Relaxed structures from a DFT study of gaseous P(NH2); name: amidophosphorus

They can include metastable forms and fragments. An ion may have rearranged or come apart. Learned potentials proposed many of the starting structures.

The neutral form of P(NH2) (2 H, 1 N and 1 P atoms, triplet), relaxed in ωB97X-D3(BJ):
4
pbc="F F F"
P -0.037 -1.124 -1.031
N 0.038 0.034 0.199
H -0.812 0.409 0.593
H 0.811 0.681 0.24

The cation of P(NH2) (2 H, 1 N and 1 P atoms, charge +1, doublet), relaxed in ωB97X-D3(BJ):
4
pbc="F F F"
P -0.034 -1.089 -0.987
N 0.002 0.087 0.077
H -0.813 0.375 0.622
H 0.844 0.627 0.287

The anion of P(NH2) (2 H, 1 N and 1 P atoms, charge -1, doublet), relaxed in ωB97X-D3(BJ):
4
pbc="F F F"
P -0.037 -1.153 -1.053
N 0.048 0.021 0.251
H -0.813 0.441 0.567
H 0.801 0.692 0.236
